Relaxed structures: Pnma CoB(110) on P63/mmc PtSn(10-10)

3 cells of CoB(110) on 3 of PtSn(10-10), with [1-11] along [1-21-3]; the film is strained by +1.5% and −3.5% in the plane and +0.8% along its normal. The learned potential PET-MAD placed the film on the substrate, for up to three pairs of terminations. DFT then relaxed up to 6 Å on each side of the interface, with the rest of the substrate held and the rest of the film rigid, and the same atoms of each slab alone.

The interface (48 B, 48 Co, 24 Pt and 24 Sn atoms), relaxed in r2SCAN+rVV10:
144
Lattice="4.1281 5.4663 0 -8.2561 5.4663 0 0 0 38.4" pbc="T T F"
Sn -0.001 1.37 7.269
Sn -4.129 6.836 7.269
Sn -0.001 6.836 7.269
Pt -2.067 2.757 8.325
Pt 2.061 2.757 8.325
Pt -6.196 5.452 8.329
Pt -2.068 5.452 8.329
Pt 2.06 5.452 8.329
Pt -2.067 8.223 8.325
Sn -4.129 4.101 9.462
Sn -0.001 4.101 9.462
Sn -4.129 9.567 9.462
Sn -2.062 1.369 10.661
Sn -6.19 6.836 10.661
Sn -2.062 6.836 10.661
Pt -4.129 2.734 11.842
Pt -0.001 2.734 11.842
Pt -4.13 5.465 11.84
Pt -0.002 5.466 11.84
Pt 4.126 5.465 11.84
Pt -4.129 8.2 11.842
Sn -6.192 4.1 13.015
Sn -2.064 4.1 13.015
Sn 2.064 4.1 13.015
Sn 0 1.367 14.207
Sn -4.128 6.833 14.207
Sn 0 6.833 14.207
Pt 1.993 2.765 15.328
Pt -2.046 8.175 15.34
Pt -2.009 2.748 15.39
Pt -6.12 5.502 15.431
Pt 2.022 5.489 15.403
Pt -2.081 5.47 15.499
Sn -4.125 9.49 16.347
Sn -4.113 4.02 16.561
Sn 0 4.164 16.775
Sn -2.102 1.394 17.775
Sn -6.049 7.128 17.751
Sn -2.131 6.785 17.88
Pt 0.144 0.195 18.38
Pt -4.059 8.359 18.857
Pt -4.059 2.72 18.963
Pt 0.168 2.789 19.151
Pt -0.151 5.519 19.189
Sn -5.991 4.382 19.301
Sn -2.089 3.923 20.191
Pt -3.867 6.183 20.342
Sn 2.94 4.73 20.369
B 0.84 3.765 20.926
B -0.329 7.313 20.96
B -5.749 5.702 21.202
Co -5.988 7.717 21.344
Co -4.548 3.905 21.443
Co 0.942 5.755 21.508
Co -1.521 5.987 21.819
Co -2.928 9.649 21.781
Co -0.185 2.355 21.875
B -7.169 6.211 22.119
B -1.682 7.963 22.057
B -0.278 4.348 22.21
B -3.379 5.36 22.343
B -2.004 1.716 22.39
B -4.728 8.955 22.395
Co -2.151 3.708 22.765
Co 3.359 5.555 22.753
Co -3.495 7.379 22.752
Co 0.16 7.523 23.043
Co 1.559 3.87 23.128
Co -5.332 5.713 23.122
B -5.455 7.727 23.442
B -4.056 4.087 23.459
B 1.44 5.912 23.486
B -7.231 5.094 23.639
B -0.345 3.263 23.684
B -1.719 6.91 23.651
Co -0.447 5.273 24.042
Co -1.81 8.904 24.015
Co 0.932 1.621 24.05
Co -1.57 1.838 24.448
Co -2.952 5.485 24.436
Co -4.324 9.131 24.431
B -0.298 0.202 24.818
B -1.675 3.853 24.826
B -3.055 7.493 24.799
B 2.04 3.021 24.977
B -4.84 4.832 24.982
B 0.656 6.672 24.972
Co -3.578 3.221 25.342
Co 1.927 5.047 25.355
Co -4.95 6.87 25.354
Co 0.115 3.39 25.745
Co -6.767 5.207 25.732
Co -1.267 7.035 25.735
B -0.011 5.414 26.124
B -6.891 7.236 26.124
B -1.387 9.058 26.124
B -1.794 2.768 26.298
B -3.17 6.412 26.298
B -4.546 10.057 26.298
Co -0.507 1.138 26.682
Co -1.883 4.782 26.682
Co -3.259 8.426 26.682
Co -4.402 4.972 27.033
Co 1.102 6.794 27.033
Co -5.778 8.616 27.033
B -3.126 3.329 27.423
B 2.378 5.151 27.423
B -4.502 6.973 27.423
B 0.618 2.539 27.637
B -6.262 4.361 27.637
B -0.758 6.183 27.637
Co 0.511 4.555 28.008
Co -6.369 6.377 28.008
Co -0.865 8.199 28.008
Co -1.335 2.889 28.315
Co -2.71 6.533 28.315
Co -4.087 10.177 28.315
B -0.061 1.299 28.731
B -1.437 4.943 28.731
B -2.813 8.587 28.731
B -3.214 2.273 28.948
B 2.29 4.096 28.948
B -4.59 5.918 28.948
Co -3.323 4.278 29.238
Co 2.181 6.1 29.238
Co -4.699 7.922 29.238
Co 1.062 2.702 29.683
Co -5.818 4.524 29.683
Co -0.314 6.347 29.683
B 0.951 4.718 30.16
B -5.929 6.541 30.16
B -0.425 8.363 30.16
B -0.733 2.102 30.354
Co -0.93 4.11 30.435
B -2.109 5.746 30.354
Co -7.81 5.932 30.435
Co -2.306 7.754 30.435
B -3.485 9.39 30.354
Co -2.635 2.428 30.841
Co 2.869 4.25 30.841
Co -4.011 6.072 30.841
B -2.813 4.365 31.183
B 2.691 6.188 31.183
B -4.189 8.01 31.183

The strained slab of Pnma CoB(110) alone (48 B and 48 Co atoms), relaxed in r2SCAN+rVV10:
96
Lattice="4.1281 5.4663 0 -8.2561 5.4663 0 0 0 23.04" pbc="T T F"
B 1.087 3.771 6.499
B -5.793 5.593 6.499
B -0.289 7.416 6.499
Co -4.576 3.983 6.792
Co 0.928 5.805 6.792
Co -5.952 7.628 6.792
Co -0.114 2.39 7.249
Co -1.49 6.034 7.249
Co -2.866 9.678 7.249
B -0.326 4.374 7.366
B -7.206 6.197 7.366
B -1.702 8.019 7.366
B -1.953 1.721 7.674
B -3.329 5.365 7.674
B -4.705 9.009 7.674
Co -2.102 3.723 8.073
Co 3.402 5.545 8.073
Co -3.478 7.368 8.073
Co 1.587 3.895 8.405
Co -5.293 5.717 8.405
Co 0.211 7.54 8.405
B -4.028 4.098 8.757
B 1.476 5.92 8.757
B -5.404 7.742 8.757
B -0.307 3.305 9
B -7.187 5.127 9
B -1.683 6.949 9
Co 0.989 1.642 9.375
Co -0.387 5.286 9.375
Co -1.763 8.93 9.375
Co -1.544 1.861 9.739
Co -2.92 5.505 9.739
Co -4.296 9.15 9.739
B -0.274 0.228 10.126
B -1.65 3.872 10.126
B -3.026 7.516 10.126
B 2.081 3.045 10.306
B -4.799 4.867 10.306
B 0.705 6.69 10.306
Co -3.54 3.252 10.667
Co 1.964 5.074 10.667
Co -4.916 6.896 10.667
Co 0.141 3.414 11.061
Co -6.739 5.236 11.061
Co -1.235 7.058 11.061
B 0.023 5.44 11.445
B -6.857 7.262 11.445
B -1.353 9.084 11.445
B -1.76 2.795 11.619
B -3.136 6.439 11.619
B -4.512 10.083 11.619
Co -0.473 1.164 12.003
Co -1.849 4.809 12.003
Co -3.225 8.453 12.003
Co -4.368 4.999 12.354
Co 1.136 6.821 12.354
Co -5.744 8.643 12.354
B -3.092 3.355 12.744
B 2.412 5.178 12.744
B -4.468 7 12.744
B 0.652 2.565 12.958
B -6.228 4.388 12.958
B -0.724 6.21 12.958
Co 0.545 4.581 13.329
Co -6.335 6.403 13.329
Co -0.831 8.225 13.329
Co -1.301 2.915 13.636
Co -2.677 6.559 13.636
Co -4.053 10.204 13.636
B -0.027 1.325 14.052
B -1.403 4.969 14.052
B -2.779 8.614 14.052
B -3.18 2.3 14.269
B 2.324 4.122 14.269
B -4.556 5.944 14.269
Co -3.289 4.304 14.559
Co 2.215 6.126 14.559
Co -4.665 7.948 14.559
Co 1.096 2.729 15.004
Co -5.784 4.551 15.004
Co -0.28 6.373 15.004
B 0.984 4.745 15.482
B -5.896 6.567 15.482
B -0.392 8.389 15.482
B -0.7 2.128 15.675
B -2.075 5.772 15.675
B -3.451 9.417 15.675
Co -0.896 4.136 15.756
Co -7.776 5.959 15.756
Co -2.272 7.781 15.756
Co -2.601 2.454 16.162
Co 2.903 4.276 16.162
Co -3.977 6.098 16.162
B -2.779 4.392 16.505
B 2.725 6.214 16.505
B -4.155 8.036 16.505

The interface (48 B, 48 Co, 24 Pt and 24 Sn atoms), relaxed in r2SCAN+rVV10:
144
Lattice="4.1281 5.4663 0 -8.2561 5.4663 0 0 0 38.4" pbc="T T F"
Sn -0.001 1.37 7.28
Sn -4.129 6.836 7.28
Sn -0.001 6.836 7.28
Pt -2.067 2.757 8.337
Pt 2.061 2.757 8.337
Pt -6.196 5.452 8.34
Pt -2.068 5.452 8.34
Pt 2.06 5.452 8.34
Pt -2.067 8.223 8.337
Sn -4.129 4.101 9.474
Sn -0.001 4.101 9.474
Sn -4.129 9.567 9.474
Sn -2.062 1.369 10.672
Sn -6.19 6.836 10.672
Sn -2.062 6.836 10.672
Pt -4.129 2.734 11.853
Pt -0.001 2.734 11.853
Pt -4.13 5.465 11.851
Pt -0.002 5.466 11.851
Pt 4.126 5.465 11.851
Pt -4.129 8.2 11.853
Sn -6.192 4.1 13.027
Sn -2.064 4.1 13.027
Sn 2.064 4.1 13.027
Sn 0 1.367 14.219
Sn -4.128 6.833 14.219
Sn 0 6.833 14.219
Pt -2.159 2.73 15.426
Pt -6.233 5.472 15.424
Pt -2.062 5.5 15.384
Pt 2.107 5.463 15.385
Pt -6.155 8.183 15.388
Pt -2.014 8.222 15.462
Sn -0.006 4.03 16.374
Sn -4.127 4.223 16.625
Sn -4.133 9.586 16.631
Sn -6.174 6.778 17.819
Sn 2.063 6.759 17.781
Sn -2.04 6.961 17.865
Pt -0.033 5.416 18.597
Pt -0.002 2.659 18.715
Pt -4.152 8.299 18.913
Pt -4.124 5.535 18.994
Pt -0.053 0.131 19.511
Sn -2.115 3.98 19.581
Sn 1.853 4.095 19.941
Sn -6.017 4.01 20.074
Pt 0.116 7.646 20.056
Co -1.334 2.046 21.276
Co -2.674 5.689 21.387
Co -4.049 9.265 21.391
B -0.041 0.427 21.626
B -2.804 7.671 21.704
B -1.366 4.084 21.774
B 0.956 6.833 21.793
B -4.487 5.1 21.884
B 2.389 3.192 22.003
Co -3.284 3.444 22.263
Co 2.214 5.238 22.27
Co -4.632 7.056 22.305
Co -6.435 5.386 22.528
Co 0.449 3.579 22.569
Co -0.944 7.249 22.553
B -5.173 3.795 22.935
B 0.288 5.607 22.886
B -6.581 7.389 22.901
B -1.449 2.933 23.128
B -4.197 10.252 23.14
B -2.8 6.614 23.182
Co -0.177 1.318 23.46
Co -1.557 4.972 23.526
Co -2.926 8.623 23.528
Co 1.422 7.011 23.92
Co -4.075 5.194 23.952
Co -5.461 8.839 23.963
B -2.803 3.542 24.301
B 2.705 5.387 24.309
B -4.177 7.202 24.311
B 0.906 2.715 24.448
B -0.463 6.379 24.443
B -5.964 4.554 24.456
Co 0.798 4.755 24.829
Co -6.082 6.569 24.834
Co -0.574 8.394 24.843
Co -1.002 3.082 25.213
Co -2.381 6.735 25.229
Co -3.761 10.384 25.218
B 0.253 1.468 25.598
B -1.117 5.115 25.603
B -2.498 8.761 25.605
B -2.913 2.47 25.779
B 2.589 4.304 25.792
B -4.288 6.12 25.791
Co -3.027 4.481 26.166
Co 2.477 6.303 26.166
Co -4.403 8.125 26.166
Co 1.358 2.866 26.544
Co -5.522 4.688 26.544
Co -0.018 6.51 26.544
B -4.246 3.048 26.912
B 1.258 4.87 26.912
B -5.622 6.692 26.912
B -0.533 2.229 27.096
B -1.909 5.873 27.096
B -3.285 9.517 27.096
Co -0.623 4.256 27.475
Co -7.503 6.078 27.475
Co -1.999 7.9 27.475
Co -2.457 2.607 27.84
Co 3.047 4.429 27.84
Co -3.833 6.251 27.84
B -1.193 0.985 28.246
B -2.569 4.629 28.246
B -3.945 8.274 28.246
B 1.173 3.823 28.404
B -5.707 5.646 28.404
B -0.203 7.468 28.404
Co -4.426 4.009 28.74
Co 1.078 5.831 28.74
Co -5.802 7.654 28.74
Co -0.112 2.398 29.153
Co -1.488 6.043 29.153
Co -2.864 9.687 29.153
B -0.206 4.404 29.507
B -7.086 6.226 29.507
B -1.582 8.048 29.507
B -1.915 1.775 29.892
B -3.291 5.419 29.892
B -4.667 9.063 29.892
Co -2.087 3.789 30.094
Co 3.417 5.611 30.094
Co -3.463 7.433 30.094
Co 1.65 3.951 30.385
Co -5.23 5.773 30.385
Co 0.274 7.595 30.385
B -4.003 4.107 30.808
B 1.501 5.929 30.808
B -5.379 7.751 30.808
B -0.199 3.356 30.983
B -7.079 5.178 30.983
B -1.575 7 30.983
Co 1.052 1.718 31.175
Co -0.324 5.362 31.175
Co -1.7 9.006 31.175

The strained slab of Pnma CoB(110) alone (48 B and 48 Co atoms), relaxed in r2SCAN+rVV10:
96
Lattice="4.1281 5.4663 0 -8.2561 5.4663 0 0 0 23.04" pbc="T T F"
Co -1.248 2.007 6.644
Co -2.624 5.651 6.644
Co -4 9.295 6.644
B -0.007 0.376 6.873
B -1.383 4.02 6.873
B -2.759 7.664 6.873
B 2.431 3.262 7.047
B -4.449 5.084 7.047
B 1.055 6.906 7.047
Co -3.236 3.415 7.465
Co 2.268 5.237 7.465
Co -4.612 7.059 7.465
Co 0.506 3.585 7.754
Co -6.374 5.407 7.755
Co -0.87 7.229 7.754
B -5.184 3.785 7.964
B 0.32 5.607 7.964
B -6.56 7.429 7.964
B -1.389 2.957 8.341
B -2.765 6.601 8.341
B -4.141 10.245 8.341
Co -0.129 1.33 8.686
Co -1.505 4.974 8.686
Co -2.881 8.618 8.686
Co -4.057 5.196 9.116
Co 1.447 7.018 9.116
Co -5.433 8.84 9.116
B -2.775 3.559 9.469
B 2.729 5.381 9.469
B -4.151 7.203 9.469
B 0.953 2.744 9.613
B -5.928 4.566 9.613
B -0.423 6.388 9.613
Co 0.844 4.772 10.006
Co -6.036 6.594 10.006
Co -0.532 8.416 10.006
Co -0.971 3.11 10.388
Co -2.347 6.755 10.388
Co -3.723 10.399 10.388
B 0.295 1.49 10.767
B -1.081 5.134 10.767
B -2.457 8.778 10.767
B -2.871 2.491 10.959
B 2.633 4.313 10.959
B -4.247 6.135 10.959
Co -2.985 4.497 11.335
Co 2.519 6.319 11.335
Co -4.361 8.142 11.335
Co 1.401 2.882 11.713
Co -5.479 4.704 11.713
Co 0.025 6.526 11.713
B -4.204 3.064 12.081
B 1.301 4.886 12.081
B -5.579 6.708 12.081
B -0.491 2.245 12.265
B -1.867 5.889 12.265
B -3.243 9.533 12.265
Co -0.581 4.272 12.644
Co -7.461 6.094 12.644
Co -1.957 7.916 12.644
Co -2.414 2.623 13.009
Co 3.09 4.445 13.009
Co -3.791 6.268 13.009
B -1.15 1.001 13.415
B -2.526 4.645 13.415
B -3.902 8.29 13.415
B 1.215 3.84 13.572
B -5.665 5.662 13.572
B -0.161 7.484 13.572
Co -4.384 4.025 13.909
Co 1.12 5.848 13.909
Co -5.76 7.67 13.909
Co -0.069 2.415 14.322
Co -1.445 6.059 14.322
Co -2.822 9.703 14.322
B -0.163 4.42 14.675
B -7.043 6.242 14.675
B -1.539 8.064 14.675
B -1.872 1.791 15.061
B -3.248 5.435 15.061
B -4.624 9.079 15.061
Co -2.045 3.805 15.263
Co 3.459 5.627 15.263
Co -3.421 7.449 15.263
Co 1.693 3.967 15.553
Co -5.187 5.789 15.553
Co 0.317 7.612 15.553
B -3.961 4.123 15.977
B 1.543 5.945 15.977
B -5.337 7.767 15.977
B -0.157 3.372 16.151
B -7.037 5.194 16.151
B -1.533 7.016 16.151
Co 1.095 1.734 16.344
Co -0.282 5.378 16.344
Co -1.657 9.022 16.344
